Relaxed structures from a DFT study of these cases:
- solid Ta(NMe2)4Cl; molecular crystal, 4 formula units per primitive cell
- gaseous Ta(NMe2)4Cl; 4 formula units per primitive cell

They can include metastable forms, forms that only their symmetry keeps from distorting, and reference structures, such as a clean host or a free molecule. Many lattices were held, and may come from another functional.

The crystal (TaC8H24N4Cl), relaxed in rev-vdW-DF2 with the lattice free:
{"group": "P2_1/c", "cell": {"a": 8.55, "b": 11.597, "c": 15.22, "beta": 111.64}, "sites": [["C", "4e", 0.0451, 0.2411, 0.5283], ["C", "4e", 0.1073, 0.5908, 0.931], ["C", "4e", 0.1124, 0.6413, 0.2441], ["C", "4e", 0.1822, 0.5519, 0.6798], ["C", "4e", 0.2711, 0.5424, 0.5486], ["C", "4e", 0.3567, 0.1594, 0.8271], ["C", "4e", 0.3895, 0.7188, 0.3332], ["C", "4e", 0.39, 0.1846, 0.4362], ["Cl", "4e", 0.3862, 0.504, 0.1289], ["H", "4e", 0.0159, 0.5225, 0.9298], ["H", "4e", 0.0167, 0.6312, 0.1725], ["H", "4e", 0.0479, 0.1985, 0.9733], ["H", "4e", 0.0577, 0.5145, 0.6368], ["H", "4e", 0.0579, 0.6944, 0.2862], ["H", "4e", 0.0634, 0.6292, 0.8592], ["H", "4e", 0.0675, 0.2092, 0.0943], ["H", "4e", 0.1396, 0.5545, 0.277], ["H", "4e", 0.1472, 0.5115, 0.499], ["H", "4e", 0.1505, 0.1794, 0.5431], ["H", "4e", 0.1662, 0.6073, 0.7343], ["H", "4e", 0.2306, 0.5506, 0.9456], ["H", "4e", 0.2392, 0.1962, 0.7749], ["H", "4e", 0.2664, 0.0207, 0.2154], ["H", "4e", 0.2791, 0.1358, 0.3891], ["H", "4e", 0.3192, 0.1019, 0.8744], ["H", "4e", 0.3336, 0.5883, 0.5073], ["H", "4e", 0.3383, 0.7232, 0.8738], ["H", "4e", 0.3461, 0.244, 0.4793], ["H", "4e", 0.3464, 0.035, 0.0809], ["H", "4e", 0.4163, 0.107, 0.788], ["H", "4e", 0.4312, 0.6383, 0.3746], ["H", "4e", 0.4766, 0.122, 0.4837], ["H", "4e", 0.4994, 0.2387, 0.6726], ["N", "4e", 0.115, 0.6789, 0.0009], ["N", "4e", 0.2515, 0.6172, 0.621], ["N", "4e", 0.2643, 0.6935, 0.2405], ["N", "4e", 0.468, 0.2497, 0.3814], ["Ta", "4e", 0.306, 0.7132, 0.1222]]}

A free molecule (8 C, 1 Cl, 24 H, 4 N and 1 Ta atoms), relaxed in rev-vdW-DF2:
38
pbc="F F F"
H 1.446 -2.92 -1.975
H 0.992 -2.902 -0.242
H 2.701 -2.719 -0.707
H 3.396 -0.517 -1.817
H 2.138 0.729 -2.033
H 2.117 -0.74 -3.051
H 0.327 2.4 -1.449
H -0.206 3.678 -0.317
H 1.537 3.394 -0.58
H 1.754 3.028 1.955
H 0.671 1.839 2.707
H -0.007 3.356 2.041
H -1.642 -0.84 3.476
H 0.079 -0.339 3.405
H -0.337 -2.065 3.436
H -1.49 -3.058 1.462
H -2.728 -1.777 1.549
H -1.807 -2.028 0.036
H -2.424 1.748 -1.42
H -2.093 1.441 0.313
H -3.125 0.317 -0.619
H -2.11 -1.078 -2.363
H -0.341 -1.005 -2.618
H -1.388 0.365 -3.11
Cl 2.325 -0.334 1.919
N 1.496 -1.015 -1.039
N 0.557 1.921 0.594
N -0.719 -1.086 1.59
N -1.042 0.18 -1.024
C 1.664 -2.456 -0.993
C 2.322 -0.357 -2.032
C 0.554 2.89 -0.492
C 0.751 2.563 1.887
C -0.648 -1.076 3.046
C -1.732 -2.028 1.131
C -2.223 0.959 -0.666
C -1.221 -0.413 -2.337
Ta 0.454 -0.055 0.337

A free molecule (8 C, 1 Cl, 24 H, 4 N and 1 Ta atoms), relaxed in rev-vdW-DF2:
38
pbc="F F F"
H 1.413 3.408 -0.791
H 1.413 1.829 -1.635
H 2.818 2.318 -0.643
H 2.679 2.281 1.74
H 1.176 1.768 2.565
H 1.247 3.361 1.782
H -1.049 1.964 -2.061
H -2.247 0.939 -2.903
H -2.783 2.126 -1.674
H -3.878 0.229 -0.34
H -2.856 -1.16 0.102
H -3.336 -0.924 -1.608
H -0.993 -1.558 3.579
H -0.026 -0.076 3.427
H 0.79 -1.673 3.47
H 0.669 -3.163 1.58
H -1.112 -3.12 1.654
H -0.274 -2.695 0.133
H 0.889 -0.904 -3.186
H -0.767 -1.034 -2.51
H 0.401 -2.374 -2.313
H 2.509 -0.537 0.07
H 2.774 -0.652 -1.698
H 2.288 -2.097 -0.774
Cl -1.627 1.56 2.029
N 1.104 1.712 0.449
N -1.844 0.404 -0.888
N -0.18 -1.215 1.647
N 0.737 -0.675 -1.081
C 1.712 2.344 -0.711
C 1.573 2.306 1.694
C -1.986 1.401 -1.929
C -3.032 -0.403 -0.678
C -0.096 -1.119 3.099
C -0.225 -2.611 1.227
C 0.288 -1.269 -2.328
C 2.142 -1.001 -0.856
Ta -0.312 0.312 0.358
